Relaxed structures: P-421c Pd4Se(100) on P-6m2 WC(11-20)

1 cell of Pd4Se(100) on 2 of WC(11-20), with [010] along [1-100]; the film is strained by −0.2% and −4.2% in the plane and +2.9% along its normal. The learned potential PET-MAD placed the film on the substrate, for up to three pairs of terminations. DFT then relaxed up to 6 Å on each side of the interface, with the rest of the substrate held and the rest of the film rigid, and the same atoms of each slab alone.

The interface (16 C, 20 Pd, 5 Se and 16 W atoms), relaxed in r2SCAN+rVV10:
57
Lattice="0 5.0315 0 -5.6658 0 0 0 0 38.4" pbc="T T F"
C -4.248 0.961 7.126
C -1.415 0.961 7.126
W -2.833 2.423 7.093
W 0 2.423 7.093
W -5.665 0.006 8.39
W -2.832 0.006 8.39
C -4.25 3.365 8.422
C -1.417 3.365 8.422
C -4.251 0.836 9.891
C -1.418 0.836 9.891
W -2.833 2.526 9.891
W 0 2.526 9.891
W -5.665 0 11.336
W -2.832 0 11.336
C -4.252 3.351 11.341
C -1.419 3.351 11.341
C -4.248 0.843 12.786
C -1.415 0.843 12.787
W -5.665 2.516 12.788
W -2.832 2.515 12.789
W -5.664 0.007 14.236
W -2.83 0.004 14.237
C -4.248 3.359 14.238
C -1.413 3.357 14.24
C -4.245 0.846 15.711
C -1.412 0.848 15.715
W -5.661 2.537 15.696
W -2.828 2.537 15.696
C -4.257 3.464 17.02
C -1.408 3.473 17.01
W -5.665 5.027 17.132
W -2.83 5.01 17.121
Pd -5.653 2.541 18.492
Pd -2.757 2.468 18.461
Pd -1.397 0.052 19.439
Pd -4.309 0.404 19.382
Se -3.167 3.678 20.665
Pd -1.2 2.246 21.052
Pd -4.094 1.78 21.773
Pd -5.262 4.312 21.884
Pd -2.313 4.893 22.518
Se -0.361 1.218 23.184
Pd -2.304 2.555 23.885
Pd -5.144 3.092 24.429
Pd -4.065 0.579 24.63
Pd -1.239 0.057 25.176
Se -3.189 3.732 25.884
Pd -1.239 2.365 26.611
Pd -4.045 1.86 27.142
Pd -5.162 4.392 27.299
Pd -2.305 4.852 27.849
Se -0.325 1.25 28.606
Pd -2.284 2.531 29.388
Pd -5.088 3.105 29.838
Pd -4.073 0.553 30.045
Pd -1.3 5.017 30.434
Se -3.191 3.716 31.311

The strained slab of P-421c Pd4Se(100) alone (20 Pd and 5 Se atoms), relaxed in r2SCAN+rVV10:
25
Lattice="0 5.0315 0 -5.6658 0 0 0 0 25.92" pbc="T T F"
Pd -2.088 2.46 6.611
Pd -4.079 0.611 7.345
Pd -5.124 3.03 7.274
Pd -1.123 0.125 7.646
Se -3.017 3.776 8.324
Pd -1.18 2.318 9.235
Pd -3.962 1.953 9.772
Pd -5.122 4.401 9.875
Pd -2.293 4.863 10.448
Se -0.274 1.202 11.177
Pd -2.213 2.569 11.9
Pd -5.058 3.101 12.405
Pd -3.979 0.588 12.606
Pd -1.153 0.066 13.152
Se -3.103 3.741 13.86
Pd -1.154 2.374 14.587
Pd -3.959 1.869 15.118
Pd -5.076 4.401 15.275
Pd -2.219 4.861 15.825
Se -0.239 1.259 16.582
Pd -2.198 2.54 17.364
Pd -5.002 3.114 17.814
Pd -3.988 0.561 18.021
Pd -1.215 5.026 18.41
Se -3.105 3.725 19.287

The interface (16 C, 20 Pd, 5 Se and 16 W atoms), relaxed in r2SCAN+rVV10:
57
Lattice="0 5.0315 0 -5.6658 0 0 0 0 38.4" pbc="T T F"
C -4.248 0.961 7.239
C -1.415 0.961 7.239
W -2.833 2.423 7.206
W 0 2.423 7.206
W -5.665 0.006 8.503
W -2.832 0.006 8.503
C -4.25 3.365 8.534
C -1.417 3.365 8.534
C -4.251 0.836 10.004
C -1.418 0.836 10.004
W -2.833 2.526 10.004
W 0 2.526 10.004
W -5.665 0 11.449
W -2.832 0 11.449
C -4.252 3.351 11.453
C -1.419 3.351 11.453
C -4.249 0.842 12.902
C -1.415 0.843 12.901
W -5.664 2.517 12.901
W -2.832 2.518 12.901
C -4.248 3.358 14.349
C -1.414 3.362 14.348
W -5.663 0.009 14.355
W -2.832 0.007 14.351
C -4.248 0.847 15.841
C -1.412 0.842 15.826
W -5.662 2.533 15.797
W -2.83 2.538 15.809
C -4.249 3.47 17.127
C -1.403 3.457 17.136
W -2.815 5.01 17.23
W -0.01 5.011 17.266
Pd -5.652 2.497 18.547
Pd -2.754 2.607 18.621
Se -4.206 0.608 19.391
Pd -1.574 0.313 19.601
Pd -5.269 3.934 20.768
Se -1.763 2.742 21.193
Pd -5.479 1.353 22.003
Pd -2.558 0.729 22.422
Pd -3.585 3.219 22.81
Pd -0.809 3.799 23.289
Se -4.498 0.129 23.937
Pd -0.81 1.466 24.68
Pd -3.639 1.993 25.224
Pd -2.56 4.511 25.425
Pd -5.4 3.989 25.971
Se -1.676 2.613 26.654
Pd -5.352 1.25 27.417
Pd -2.509 0.811 27.98
Pd -3.655 3.375 28.055
Pd -0.774 3.729 28.605
Se -4.548 0.169 29.519
Pd -0.792 1.52 30.217
Pd -3.486 2.07 30.478
Pd -2.47 4.467 30.606
Pd -5.535 3.875 31.21

The strained slab of P-421c Pd4Se(100) alone (20 Pd and 5 Se atoms), relaxed in r2SCAN+rVV10:
25
Lattice="0 5.0315 0 -5.6658 0 0 0 0 25.92" pbc="T T F"
Se -4.506 0.076 6.683
Pd -0.743 1.393 7.495
Pd -3.671 2.03 7.897
Pd -2.644 4.595 8.193
Pd -5.424 3.999 8.638
Se -1.723 2.667 9.301
Pd -5.384 1.285 10.1
Pd -2.524 0.805 10.665
Pd -3.649 3.308 10.8
Pd -0.818 3.799 11.335
Se -4.522 0.137 12.072
Pd -0.8 1.499 12.761
Pd -3.63 2.026 13.306
Pd -2.55 4.544 13.506
Pd -5.39 4.022 14.052
Se -1.667 2.647 14.736
Pd -5.342 1.283 15.499
Pd -2.499 0.845 16.062
Pd -3.645 3.409 16.136
Pd -0.764 3.762 16.686
Se -4.538 0.202 17.6
Pd -0.782 1.553 18.299
Pd -3.476 2.103 18.559
Pd -2.46 4.5 18.687
Pd -5.525 3.909 19.292
